Relaxed structures: R-3m Th3N4(0001) on P63mc ZnS(0001)A [4H polytype]

4 cells of Th3N4(0001) on 4 of ZnS(0001)A, with [2-1-10] along [11-20]; the film is strained by −2.0% and −2.0% in the plane and +2.0% along its normal. The learned potential PET-MAD placed the film on the substrate, for up to three pairs of terminations. DFT then relaxed up to 6 Å on each side of the interface, with the rest of the substrate held and the rest of the film rigid, and the same atoms of each slab alone.

The interface (32 N, 32 S, 24 Th and 32 Zn atoms), relaxed in r2SCAN+rVV10:
120
Lattice="7.5918 0 0 -3.7959 6.5747 0 0 0 56" pbc="T T F"
S 3.794 2.159 7.091
S -1.864 5.505 7.093
S 1.863 5.505 7.093
Zn 3.795 0.009 7.97
Zn 2.279 3.515 8.026
Zn 5.309 3.516 8.024
Zn 3.794 6.139 8.025
S -0.002 0.02 10.289
S 3.795 0.003 10.316
S -1.886 3.282 10.289
S 1.881 3.282 10.288
Zn 1.915 1.089 11.074
Zn 5.675 1.089 11.073
Zn -0.002 4.406 11.073
Zn 3.793 4.386 11.085
S 1.898 1.096 13.406
S 5.694 1.096 13.406
S 0 4.383 13.406
S 3.796 4.383 13.406
Zn 0 0 14.185
Zn 3.796 0 14.185
Zn -1.898 3.287 14.185
Zn 1.898 3.287 14.185
S 0 0 16.509
S 3.796 0 16.509
S -1.898 3.287 16.509
S 1.898 3.287 16.509
Zn 0 2.192 17.288
Zn 3.796 2.192 17.288
Zn -1.898 5.479 17.288
Zn 1.898 5.479 17.288
S 0 2.192 19.619
S 3.796 2.192 19.619
S -1.898 5.479 19.619
S 1.898 5.479 19.619
Zn 0 0 20.398
Zn 3.796 0 20.398
Zn -1.898 3.287 20.398
Zn 1.898 3.287 20.398
S 0 0 22.721
S 3.796 0 22.721
S -1.898 3.287 22.721
S 1.898 3.287 22.721
Zn 1.898 1.096 23.5
Zn 5.694 1.096 23.5
Zn 0 4.383 23.5
Zn 3.796 4.383 23.5
S 3.798 4.382 25.757
S 1.916 1.085 25.859
S 5.68 1.085 25.859
S 0.002 4.4 25.859
Zn 1.939 3.308 26.569
Zn 5.657 3.308 26.569
Zn 3.798 6.528 26.569
Zn 0.002 6.573 26.75
S 2.013 3.348 28.876
S 5.587 3.348 28.877
S 3.8 6.443 28.876
Zn 0.004 2.188 28.981
S 0.004 6.571 29.137
Zn 3.8 2.201 29.968
Zn -1.905 5.469 29.968
Zn 1.913 5.469 29.968
S 0.004 2.188 31.186
N 3.801 2.223 31.997
N -1.924 5.457 31.997
N 1.933 5.457 31.997
Th 1.911 3.288 32.891
Th 5.69 3.288 32.892
Th 0.005 6.571 32.913
Th 3.801 6.561 32.891
N 0.006 2.187 33.802
N 3.802 4.379 34.462
N 2.213 0.913 34.675
N 5.39 0.913 34.675
N 0.005 4.736 34.675
Th 3.801 2.131 35.98
Th 0.005 2.187 35.981
Th -1.844 5.503 35.98
Th 1.855 5.503 35.98
N -1.893 3.283 37.2
N 1.903 3.283 37.2
N -3.791 6.57 37.2
N 0.005 6.57 37.2
Th 1.904 1.091 39.064
Th 5.7 1.091 39.064
Th 0.006 4.379 39.064
Th 3.802 4.379 39.064
N 0.006 2.187 39.679
N 3.802 2.187 39.679
N -1.892 5.474 39.679
N 1.904 5.474 39.679
N 1.904 1.091 41.548
N 5.7 1.091 41.548
N 0.006 4.379 41.548
N 3.802 4.379 41.548
Th 0.006 2.187 42.164
Th 3.802 2.187 42.164
Th -1.891 5.474 42.164
Th 1.904 5.474 42.164
N -1.893 3.284 44.028
N 1.903 3.284 44.028
N -3.791 6.571 44.028
N 0.005 6.571 44.028
Th 1.905 1.074 45.254
Th 5.701 1.074 45.254
Th 0.007 4.361 45.254
Th 3.803 4.361 45.254
N 0.007 2.194 46.491
N 3.803 2.194 46.491
N -1.891 5.482 46.491
N 1.905 5.482 46.491
Th 1.909 3.267 48.322
Th 5.705 3.267 48.322
Th 0.011 6.554 48.322
Th 3.807 6.554 48.322
N 1.907 1.076 48.96
N 5.703 1.076 48.96
N 0.01 4.363 48.96
N 3.805 4.363 48.96

The strained slab of R-3m Th3N4(0001) alone (32 N and 24 Th atoms), relaxed in r2SCAN+rVV10:
56
Lattice="7.5918 0 0 -3.7959 6.5747 0 0 0 30.24" pbc="T T F"
N 0.015 0.014 6.81
N 3.811 0.014 6.81
N -1.883 3.301 6.81
N 1.913 3.302 6.81
Th 1.915 1.111 7.402
Th 5.711 1.11 7.402
Th 0.017 4.398 7.402
Th 3.813 4.398 7.402
N 0.011 2.204 9.255
N 3.806 2.204 9.255
N -1.887 5.491 9.255
N 1.908 5.491 9.255
Th 0.017 0.015 10.474
Th 3.813 0.015 10.474
Th -1.881 3.303 10.474
Th 1.915 3.303 10.474
N 1.911 1.109 11.704
N 5.707 1.109 11.704
N 0.013 4.397 11.704
N 3.809 4.397 11.704
Th 0.014 2.205 13.568
Th 3.81 2.205 13.568
Th -1.884 5.492 13.568
Th 1.912 5.492 13.568
N 0.014 0.013 14.184
N 3.81 0.013 14.184
N -1.884 3.301 14.184
N 1.912 3.301 14.184
N 0.015 2.205 16.053
N 3.81 2.205 16.053
N -1.883 5.492 16.053
N 1.912 5.492 16.053
Th 0.015 0.013 16.669
Th 3.811 0.013 16.669
Th -1.883 3.3 16.669
Th 1.913 3.3 16.669
N 1.911 1.11 18.532
N 5.707 1.11 18.532
N 0.013 4.397 18.532
N 3.809 4.397 18.532
Th 0.015 2.187 19.758
Th 3.811 2.187 19.758
Th -1.883 5.475 19.758
Th 1.913 5.475 19.758
N 0.016 0.021 20.995
N 3.812 0.021 20.995
N -1.882 3.308 20.995
N 1.914 3.308 20.995
Th 1.917 1.093 22.827
Th 5.713 1.093 22.827
Th 0.019 4.38 22.827
Th 3.815 4.38 22.827
N 0.018 2.189 23.464
N 3.814 2.189 23.464
N -1.88 5.476 23.464
N 1.916 5.476 23.464

The interface (32 N, 32 S, 24 Th and 32 Zn atoms), relaxed in r2SCAN+rVV10:
120
Lattice="7.5918 0 0 -3.7959 6.5747 0 0 0 56" pbc="T T F"
S -1.9 3.336 7.093
S -3.764 6.56 7.092
S -0.039 6.561 7.094
Zn -0.384 1.977 8.022
Zn 4.178 1.977 8.023
Zn -1.901 5.486 7.98
Zn 1.894 5.923 8.024
S 0.001 2.197 10.293
S 3.793 2.196 10.294
S -1.899 5.483 10.335
S 1.897 5.48 10.295
Zn -1.899 3.304 11.086
Zn 1.897 3.291 11.071
Zn -3.784 6.572 11.086
Zn -0.013 6.571 11.086
S 0 0 13.41
S 3.796 0 13.41
S -1.898 3.287 13.41
S 1.898 3.287 13.41
Zn 1.898 1.096 14.189
Zn 5.694 1.096 14.189
Zn 0 4.383 14.189
Zn 3.796 4.383 14.189
S 1.898 1.096 16.52
S 5.694 1.096 16.52
S 0 4.383 16.52
S 3.796 4.383 16.52
Zn 0 0 17.299
Zn 3.796 0 17.299
Zn -1.898 3.287 17.299
Zn 1.898 3.287 17.299
S 0 0 19.622
S 3.796 0 19.622
S -1.898 3.287 19.622
S 1.898 3.287 19.622
Zn 0 2.192 20.401
Zn 3.796 2.192 20.401
Zn -1.898 5.479 20.401
Zn 1.898 5.479 20.401
S 0 2.192 22.732
S 3.796 2.192 22.732
S -1.898 5.479 22.732
S 1.898 5.479 22.732
Zn 0 0 23.512
Zn 3.796 0 23.512
Zn -1.898 3.287 23.512
Zn 1.898 3.287 23.512
S 3.839 0.025 25.824
S 7.553 0.025 25.824
S 5.696 3.241 25.824
S 1.9 3.288 25.873
Zn 1.9 1.022 26.573
Zn -0.063 4.421 26.573
Zn 3.863 4.421 26.573
Zn 5.696 1.097 26.772
S 1.902 0.963 28.884
S -0.112 4.452 28.884
S 3.917 4.452 28.884
Zn 1.902 3.289 28.961
S 5.698 1.098 29.141
Zn -1.893 3.307 29.975
Zn -3.776 6.568 29.975
Zn -0.011 6.568 29.975
S 1.903 3.289 31.179
N -1.892 3.323 32
N -3.761 6.56 32
N -0.024 6.56 32
Th 1.903 1.09 32.89
Th 5.699 1.098 32.919
Th -0.001 4.389 32.89
Th 3.808 4.389 32.89
N 1.904 3.29 33.801
N -1.892 5.482 34.464
N -0.303 2.016 34.677
N 4.111 2.016 34.677
N 1.904 5.838 34.677
Th 3.849 0.03 35.982
Th 7.549 0.03 35.983
Th 5.699 3.234 35.983
Th 1.903 3.29 35.982
N 1.903 1.098 37.202
N 5.699 1.098 37.202
N 0.005 4.386 37.202
N 3.801 4.386 37.202
Th 0.006 2.194 39.066
Th 3.802 2.194 39.066
Th -1.892 5.481 39.066
Th 1.904 5.481 39.066
N 0.006 0.002 39.681
N 3.802 0.002 39.681
N -1.892 3.29 39.681
N 1.904 3.29 39.681
N 0.007 2.194 41.55
N 3.802 2.194 41.55
N -1.891 5.481 41.55
N 1.905 5.481 41.55
Th 0.007 0.002 42.167
Th 3.803 0.002 42.167
Th -1.891 3.289 42.167
Th 1.905 3.289 42.167
N 1.903 1.099 44.03
N 5.699 1.099 44.03
N 0.005 4.386 44.03
N 3.801 4.386 44.03
Th 0.007 2.176 45.256
Th 3.803 2.176 45.256
Th -1.891 5.464 45.256
Th 1.905 5.464 45.256
N 0.008 0.01 46.493
N 3.804 0.01 46.493
N -1.89 3.297 46.493
N 1.906 3.297 46.493
Th 1.909 1.082 48.324
Th 5.705 1.082 48.324
Th 0.011 4.369 48.324
Th 3.807 4.369 48.324
N 0.01 2.178 48.962
N 3.806 2.178 48.962
N -1.888 5.466 48.962
N 1.908 5.466 48.962
